Relaxed structures from a DFT study of Zn at the coincidence interface of Cu(111) with bcc Ta(110)

They can include metastable forms and reference structures, such as a clean host or a free molecule. Learned potentials proposed many of the starting structures, and made any amorphous part.

A periodic cell (Cu97Ta40Zn), relaxed in r2SCAN with the first 24 atoms held:
138
Lattice="7.5846 4.379 0 -2.5282 8.7579 0 0.9129 1.7468 23.9855" pbc="T T T"
Ta 0.338 3.872 20.048
Ta 3.619 4.77 20.002
Ta 6.896 5.652 20.015
Ta 4.634 7.392 20.05
Ta -0.975 8.268 20.037
Ta 0.043 10.903 19.997
Ta 3.338 11.817 20.033
Ta 1.357 6.507 20.109
Ta 2.33 9.189 20.098
Ta 5.619 10.016 20.083
Cu 1.108 2.26 22.237
Cu 2.27 4.449 22.222
Cu 5.094 4.63 22.236
Cu 1.385 11.192 22.22
Cu 3.554 6.615 22.31
Cu 6.22 6.824 22.319
Cu 0.084 9.008 22.298
Cu 5.026 13.202 22.303
Cu 4.904 8.844 22.408
Cu 3.815 10.988 22.425
Cu 6.289 11.154 22.401
Cu 7.389 9.021 22.455
Cu 1.112 6.769 22.619
Cu 2.482 8.844 22.604
Cu 2.824 2.092 0.336
Cu 0.266 2.046 0.412
Cu 4.08 4.25 0.401
Cu 6.605 4.24 0.392
Cu -0.954 8.674 0.374
Cu 2.823 10.816 0.415
Cu 1.538 4.213 0.499
Cu 5.327 6.422 0.506
Cu 4.092 8.604 0.512
Cu 1.549 8.651 0.505
Cu 5.368 10.843 0.453
Cu -1.013 4.243 0.593
Cu 2.821 6.386 0.553
Cu 0.263 6.463 0.601
Cu 1.585 1.349 2.465
Cu 2.846 3.522 2.496
Cu 5.372 3.525 2.481
Cu 6.636 5.706 2.506
Cu 1.565 10.106 2.506
Cu 4.085 10.09 2.522
Cu 5.37 12.294 2.488
Cu 0.298 3.507 2.554
Cu -0.996 5.711 2.602
Cu 1.546 5.694 2.586
Cu 4.093 5.693 2.556
Cu 0.283 7.919 2.569
Cu 2.807 7.889 2.564
Cu 5.329 7.882 2.593
Cu 0.335 0.609 4.553
Cu 1.592 2.796 4.564
Cu 4.119 2.796 4.559
Cu 0.286 4.974 4.631
Cu 2.834 4.977 4.598
Cu 5.382 4.982 4.566
Cu -0.972 7.169 4.635
Cu 1.55 7.158 4.635
Cu 4.075 7.159 4.63
Cu 6.627 7.168 4.598
Cu 2.827 9.347 4.599
Cu 5.334 9.348 4.644
Cu 0.313 9.367 4.593
Cu 4.112 11.545 4.564
Cu 0.336 2.077 6.607
Cu 2.859 2.067 6.631
Cu 6.664 4.247 6.596
Cu 1.574 4.263 6.644
Cu 4.121 4.26 6.609
Cu 5.371 6.449 6.64
Cu 2.856 10.792 6.624
Cu 0.298 6.432 6.718
Cu 2.822 6.432 6.7
Cu -0.945 8.625 6.676
Cu 1.573 8.607 6.684
Cu 4.083 8.607 6.725
Cu 6.62 8.632 6.69
Cu 5.355 10.799 6.712
Cu 2.847 3.57 8.646
Cu 6.68 5.711 8.61
Cu 2.876 12.246 8.591
Cu 1.572 1.357 8.685
Cu 0.342 3.535 8.7
Cu 4.133 5.733 8.693
Cu 1.586 10.059 8.684
Cu 5.354 12.253 8.746
Cu -0.934 5.72 8.806
Cu 1.588 5.704 8.806
Cu 0.315 7.897 8.784
Cu 2.833 7.866 8.841
Cu 5.41 7.914 8.77
Cu 4.092 10.04 8.821
Cu 5.479 4.905 10.572
Cu 1.572 11.602 10.573
Cu 6.779 7.058 10.746
Cu 1.684 2.865 10.786
Cu 0.23 9.471 10.752
Cu 5.355 13.691 10.788
Cu 0.355 4.881 10.879
Cu 3.033 5.077 10.892
Cu -0.982 7.264 10.879
Zn 4.296 7.262 10.919
Cu 5.479 9.453 10.948
Cu 3.974 11.443 10.89
Cu 1.476 7.072 10.969
Cu 2.65 9.276 10.969
Ta 0.947 1.72 13.106
Ta 1.928 4.339 13.146
Ta 5.218 5.238 13.078
Ta 1.719 11.314 13.085
Ta -0.322 6.093 13.174
Ta 2.937 6.96 13.224
Ta 6.244 7.876 13.152
Ta 0.708 8.684 13.154
Ta 4 9.593 13.188
Ta 5.014 12.231 13.15
Ta 0.316 3.903 15.44
Ta 3.605 4.764 15.409
Ta 6.884 5.659 15.396
Ta -0.953 8.277 15.442
Ta 0.065 10.896 15.396
Ta 3.348 11.788 15.415
Ta 1.323 6.525 15.484
Ta 4.608 7.399 15.467
Ta 2.343 9.158 15.469
Ta 5.617 10.031 15.471
Ta 0.952 1.708 17.719
Ta 1.963 4.34 17.735
Ta 5.243 5.213 17.719
Ta 1.701 11.341 17.719
Ta 4.994 12.222 17.748
Ta -0.315 6.08 17.799
Ta 2.967 6.973 17.788
Ta 6.255 7.835 17.762
Ta 0.695 8.711 17.775
Ta 3.978 9.601 17.794

A slab (Cu97Ta40Zn), relaxed in r2SCAN with the first 24 atoms held:
138
Lattice="7.5846 4.379 0 -2.5282 8.7579 0 0 0 34.55" pbc="T T F"
Ta 2.571 2.145 13.294
Ta 0.338 3.872 13.345
Ta 3.619 4.77 13.299
Ta 6.896 5.652 13.312
Ta 4.634 7.392 13.348
Ta -0.975 8.268 13.334
Ta 3.338 11.817 13.331
Ta 1.357 6.507 13.406
Ta 2.33 9.189 13.396
Ta 5.619 10.016 13.38
Cu 1.108 2.26 15.534
Cu 3.913 2.434 15.518
Cu 2.27 4.449 15.52
Cu 5.094 4.63 15.534
Cu 7.554 4.444 15.601
Cu 3.554 6.615 15.607
Cu 6.22 6.824 15.617
Cu 0.084 9.008 15.596
Cu -1.296 6.775 15.698
Cu 4.904 8.844 15.705
Cu 3.815 10.988 15.722
Cu -0.196 4.642 15.753
Cu 1.112 6.769 15.916
Cu 2.482 8.844 15.901
Ta 0.951 1.709 6.493
Ta 4.237 2.574 6.497
Ta 1.959 4.34 6.498
Ta 5.246 5.204 6.494
Ta -0.32 6.084 6.509
Ta 2.973 6.964 6.508
Ta 6.254 7.836 6.502
Ta 0.695 8.707 6.507
Ta 3.989 9.587 6.51
Ta 5 12.215 6.501
Ta 2.593 2.143 8.71
Ta 0.313 3.899 8.724
Ta 3.602 4.773 8.711
Ta 6.891 5.648 8.711
Ta 1.326 6.524 8.743
Ta 4.612 7.401 8.733
Ta -0.944 8.271 8.73
Ta 2.342 9.148 8.742
Ta 5.627 10.025 8.744
Ta 3.356 11.774 8.721
Ta 0.956 1.705 11.029
Ta 4.231 2.578 11.036
Ta 1.962 4.341 11.039
Ta 5.241 5.212 11.033
Ta -0.312 6.075 11.094
Ta 2.966 6.973 11.076
Ta 6.252 7.835 11.064
Ta 0.702 8.704 11.075
Ta 3.982 9.597 11.086
Ta 5.003 12.216 11.054
Cu 3.726 3.844 17.624
Cu -0.076 1.615 17.683
Cu 2.478 1.67 17.66
Cu 1.17 3.799 17.704
Cu 6.256 3.813 17.702
Cu 4.982 6.001 17.691
Cu -1.309 8.218 17.736
Cu 2.443 5.965 17.79
Cu 3.728 8.14 17.841
Cu 6.232 8.173 17.793
Cu 2.458 10.407 17.786
Cu 5.001 10.358 17.796
Cu -0.106 5.995 17.876
Cu 1.172 8.217 17.881
Cu 1.207 0.914 19.778
Cu -0.06 3.079 19.809
Cu 2.474 3.102 19.763
Cu 4.988 3.107 19.794
Cu 3.736 5.272 19.797
Cu 6.263 5.281 19.781
Cu 3.71 9.65 19.847
Cu 1.184 9.68 19.844
Cu 4.984 11.85 19.805
Cu -1.353 5.256 19.878
Cu 1.192 5.259 19.851
Cu 2.447 7.449 19.873
Cu 4.99 7.444 19.851
Cu -0.092 7.467 19.877
Cu 1.206 2.369 21.863
Cu 3.725 2.378 21.876
Cu -0.073 4.544 21.907
Cu 2.466 4.552 21.879
Cu 4.996 4.56 21.869
Cu 7.522 4.558 21.861
Cu -1.35 6.738 21.91
Cu 1.182 6.734 21.918
Cu 3.721 6.734 21.901
Cu 6.258 6.739 21.887
Cu -0.077 8.939 21.896
Cu 2.447 8.931 21.907
Cu 4.972 8.921 21.913
Cu 3.717 11.126 21.881
Cu -0.062 1.628 23.938
Cu 2.461 1.635 23.947
Cu 3.728 3.824 23.945
Cu 6.254 3.823 23.942
Cu 1.199 3.818 23.951
Cu -0.079 6.005 23.971
Cu 2.458 6.005 23.96
Cu 4.99 6.007 23.953
Cu -1.338 8.2 23.955
Cu 1.186 8.197 23.966
Cu 3.713 8.194 23.967
Cu 6.247 8.194 23.964
Cu 2.454 10.391 23.954
Cu 4.975 10.386 23.962
Cu 1.193 0.903 26.01
Cu -0.07 3.09 26.009
Cu 2.461 3.092 26.008
Cu 4.987 3.094 26.007
Cu -1.341 5.277 26.023
Cu 1.189 5.279 26.017
Cu 3.721 5.281 26.015
Cu 6.253 5.282 26.006
Cu -0.077 7.47 26.02
Cu 2.451 7.467 26.022
Cu 4.981 7.468 26.017
Cu 1.191 9.661 26.015
Cu 3.715 9.658 26.02
Cu 4.982 11.847 26.013
Cu 1.197 2.358 28.056
Cu 3.723 2.364 28.053
Cu 2.465 4.552 28.061
Cu 4.987 4.553 28.051
Cu 7.512 4.554 28.052
Cu 1.192 6.75 28.068
Cu 3.717 6.741 28.06
Cu 6.243 6.736 28.058
Cu -1.344 6.751 28.065
Cu -0.073 8.934 28.058
Cu 2.451 8.933 28.062
Cu 4.97 8.931 28.066
Cu 3.717 11.124 28.056
Zn -0.076 4.553 28.207

A slab (Cu97Ta40Zn), relaxed in r2SCAN with the first 24 atoms held:
138
Lattice="7.5846 4.379 0 -2.5282 8.7579 0 0 0 34.55" pbc="T T F"
Ta 2.571 2.145 13.294
Ta 0.338 3.872 13.345
Ta 3.619 4.77 13.299
Ta 6.896 5.652 13.312
Ta 4.634 7.392 13.348
Ta -0.975 8.268 13.334
Ta 3.338 11.817 13.331
Ta 1.357 6.507 13.406
Ta 2.33 9.189 13.396
Ta 5.619 10.016 13.38
Cu 1.108 2.26 15.534
Cu 3.913 2.434 15.518
Cu 2.27 4.449 15.52
Cu 5.094 4.63 15.534
Cu 7.554 4.444 15.601
Cu 3.554 6.615 15.607
Cu 6.22 6.824 15.617
Cu 0.084 9.008 15.596
Cu -1.296 6.775 15.698
Cu 4.904 8.844 15.705
Cu 3.815 10.988 15.722
Cu -0.196 4.642 15.753
Cu 1.112 6.769 15.916
Cu 2.482 8.844 15.901
Ta 0.951 1.71 6.494
Ta 4.236 2.574 6.499
Ta 1.959 4.34 6.499
Ta 5.246 5.205 6.496
Ta -0.32 6.084 6.51
Ta 2.972 6.965 6.51
Ta 6.254 7.836 6.503
Ta 0.694 8.707 6.508
Ta 3.989 9.588 6.511
Ta 5 12.216 6.502
Ta 2.593 2.143 8.711
Ta 0.313 3.899 8.725
Ta 3.602 4.773 8.712
Ta 6.891 5.648 8.712
Ta 1.326 6.524 8.744
Ta 4.612 7.401 8.734
Ta -0.944 8.271 8.732
Ta 2.342 9.148 8.743
Ta 5.627 10.025 8.745
Ta 3.355 11.775 8.722
Ta 0.956 1.706 11.03
Ta 4.231 2.578 11.037
Ta 1.962 4.342 11.04
Ta 5.241 5.212 11.033
Ta -0.312 6.075 11.094
Ta 2.966 6.973 11.077
Ta 6.252 7.835 11.064
Ta 0.701 8.704 11.076
Ta 3.982 9.597 11.086
Ta 5.002 12.216 11.054
Cu 3.727 3.843 17.625
Cu -0.076 1.615 17.684
Cu 2.478 1.669 17.66
Cu 1.169 3.799 17.704
Cu 6.257 3.813 17.702
Cu 4.983 6 17.692
Cu -1.309 8.218 17.736
Cu 2.444 5.965 17.789
Cu 3.729 8.139 17.84
Cu 6.232 8.173 17.793
Cu 2.458 10.407 17.786
Cu 5.001 10.359 17.796
Cu -0.105 5.995 17.876
Cu 1.172 8.216 17.881
Cu 1.207 0.914 19.779
Cu -0.06 3.079 19.81
Cu 2.473 3.101 19.762
Cu 4.988 3.106 19.794
Cu 3.736 5.271 19.797
Cu 6.263 5.28 19.783
Cu 3.711 9.649 19.846
Cu 1.184 9.679 19.844
Cu 4.985 11.85 19.806
Cu -1.353 5.256 19.877
Cu 1.192 5.259 19.851
Cu 2.448 7.448 19.873
Cu 4.99 7.443 19.852
Cu -0.09 7.467 19.877
Cu 1.204 2.369 21.864
Cu 3.723 2.378 21.873
Cu -0.074 4.545 21.908
Cu 2.465 4.55 21.879
Cu 4.996 4.558 21.869
Cu 7.522 4.558 21.865
Cu -1.348 6.74 21.907
Cu 1.184 6.734 21.918
Cu 3.721 6.729 21.901
Cu 6.258 6.737 21.889
Cu -0.076 8.94 21.896
Cu 2.448 8.93 21.906
Cu 4.973 8.921 21.912
Cu 3.718 11.125 21.881
Cu -0.063 1.63 23.945
Cu 2.458 1.636 23.948
Cu 3.725 3.823 23.947
Cu 6.256 3.823 23.944
Cu 2.449 10.395 23.946
Cu 1.197 3.817 23.952
Cu -0.075 6.005 23.971
Cu 2.456 6 23.962
Cu 4.99 6.002 23.955
Cu -1.335 8.201 23.957
Cu 1.186 8.196 23.968
Cu 3.714 8.183 23.96
Cu 6.248 8.191 23.966
Cu 4.986 10.389 23.957
Cu 1.194 0.903 26.014
Cu -0.067 3.085 26.017
Cu 2.46 3.091 26.014
Cu 4.981 3.102 26.014
Cu -1.327 5.274 26.03
Cu 1.192 5.272 26.022
Cu 3.721 5.28 26.018
Cu 6.255 5.278 26.012
Cu -0.077 7.465 26.027
Cu 2.445 7.454 26.027
Cu 4.99 7.455 26.026
Cu 1.178 9.658 26.021
Zn 3.715 9.656 26.029
Cu 4.989 11.857 26.02
Cu 1.197 2.361 28.059
Cu 3.722 2.361 28.062
Cu -0.069 4.546 28.069
Cu 2.459 4.55 28.06
Cu 4.986 4.555 28.058
Cu 7.514 4.554 28.061
Cu -1.341 6.737 28.072
Cu 1.186 6.735 28.07
Cu 3.718 6.741 28.069
Cu 6.253 6.739 28.064
Cu -0.077 8.927 28.065
Cu 2.446 8.925 28.092
Cu 4.987 8.925 28.093
Cu 3.718 11.126 28.088

A slab (Cu98Ta40Zn), relaxed in r2SCAN with the first 24 atoms held:
139
Lattice="7.5846 4.379 0 -2.5282 8.7579 0 0 0 34.55" pbc="T T F"
Ta 2.571 2.145 13.294
Ta 0.338 3.872 13.345
Ta 3.619 4.77 13.299
Ta 6.896 5.652 13.312
Ta 4.634 7.392 13.348
Ta -0.975 8.268 13.334
Ta 3.338 11.817 13.331
Ta 1.357 6.507 13.406
Ta 2.33 9.189 13.396
Ta 5.619 10.016 13.38
Cu 1.108 2.26 15.534
Cu 3.913 2.434 15.518
Cu 2.27 4.449 15.52
Cu 5.094 4.63 15.534
Cu 7.554 4.444 15.601
Cu 3.554 6.615 15.607
Cu 6.22 6.824 15.617
Cu 0.084 9.008 15.596
Cu -1.296 6.775 15.698
Cu 4.904 8.844 15.705
Cu 3.815 10.988 15.722
Cu -0.196 4.642 15.753
Cu 1.112 6.769 15.916
Cu 2.482 8.844 15.901
Zn 5.625 10.028 4.522
Ta 0.943 1.707 6.482
Ta 4.226 2.585 6.487
Ta 1.969 4.333 6.488
Ta 5.253 5.212 6.482
Ta -0.237 6.109 6.506
Ta 2.959 6.949 6.488
Ta 6.244 7.864 6.454
Ta 0.708 8.726 6.487
Ta 3.905 9.566 6.507
Ta 5.008 12.191 6.453
Ta 2.586 2.143 8.709
Ta 0.309 3.898 8.718
Ta 3.609 4.775 8.71
Ta 6.89 5.65 8.698
Ta 4.614 7.403 8.722
Ta -0.947 8.272 8.72
Ta 5.626 10.027 8.727
Ta 3.358 11.779 8.714
Ta 1.342 6.527 8.773
Ta 2.326 9.148 8.772
Ta 0.952 1.706 11.023
Ta 4.231 2.58 11.036
Ta 1.962 4.341 11.039
Ta 5.245 5.213 11.026
Ta -0.315 6.074 11.092
Ta 2.97 6.974 11.077
Ta 6.252 7.839 11.062
Ta 0.698 8.704 11.076
Ta 3.985 9.6 11.085
Ta 5.002 12.214 11.052
Cu 3.726 3.844 17.624
Cu -0.076 1.615 17.683
Cu 2.477 1.67 17.659
Cu 1.169 3.799 17.703
Cu 6.256 3.813 17.701
Cu 4.982 6.001 17.691
Cu -1.31 8.219 17.735
Cu 2.443 5.965 17.789
Cu 3.728 8.139 17.84
Cu 6.231 8.173 17.793
Cu 2.457 10.407 17.786
Cu 5 10.358 17.796
Cu -0.106 5.995 17.875
Cu 1.171 8.217 17.88
Cu 1.206 0.915 19.777
Cu -0.061 3.08 19.808
Cu 2.473 3.102 19.762
Cu 4.987 3.108 19.794
Cu 3.735 5.273 19.797
Cu 6.262 5.281 19.781
Cu 1.183 9.68 19.843
Cu 3.709 9.65 19.846
Cu 4.983 11.851 19.805
Cu -1.354 5.257 19.876
Cu 1.191 5.259 19.85
Cu 2.446 7.449 19.873
Cu 4.988 7.444 19.851
Cu -0.092 7.468 19.876
Cu 1.206 2.369 21.861
Cu 3.724 2.378 21.875
Cu -0.074 4.544 21.906
Cu 2.466 4.552 21.878
Cu 4.995 4.56 21.868
Cu 7.521 4.559 21.862
Cu -1.351 6.739 21.907
Cu 1.182 6.734 21.916
Cu 3.72 6.733 21.902
Cu 6.258 6.739 21.885
Cu -0.078 8.939 21.895
Cu 2.446 8.931 21.906
Cu 4.971 8.922 21.912
Cu 3.717 11.126 21.88
Cu -0.063 1.63 23.939
Cu 2.46 1.635 23.946
Cu 1.198 3.817 23.949
Cu 3.727 3.823 23.945
Cu 6.254 3.822 23.94
Cu -0.08 6.004 23.968
Cu 2.455 6.003 23.96
Cu 4.989 6.006 23.952
Cu -1.338 8.199 23.954
Cu 1.185 8.196 23.965
Cu 3.713 8.192 23.966
Cu 6.246 8.193 23.962
Cu 2.455 10.39 23.952
Cu 4.976 10.384 23.962
Cu 1.193 0.904 26.007
Cu -0.072 3.091 26.009
Cu 2.459 3.094 26.008
Cu 4.986 3.094 26.006
Cu -1.343 5.279 26.021
Cu 1.188 5.279 26.016
Cu 3.72 5.282 26.013
Cu 6.252 5.282 26.005
Cu -0.078 7.47 26.02
Cu 2.45 7.468 26.02
Cu 4.98 7.469 26.017
Cu 1.19 9.662 26.013
Cu 3.714 9.659 26.017
Cu 4.981 11.85 26.011
Cu 1.192 2.366 28.049
Cu 4.984 4.556 28.049
Cu 7.512 4.556 28.05
Cu 3.719 2.366 28.051
Cu -0.076 4.553 28.057
Cu 2.455 4.554 28.053
Cu -1.341 6.744 28.059
Cu 1.187 6.743 28.061
Cu 3.717 6.743 28.058
Cu 6.247 6.744 28.052
Cu -0.075 8.934 28.056
Cu 2.451 8.933 28.059
Cu 4.979 8.932 28.06
Cu 3.717 11.124 28.054
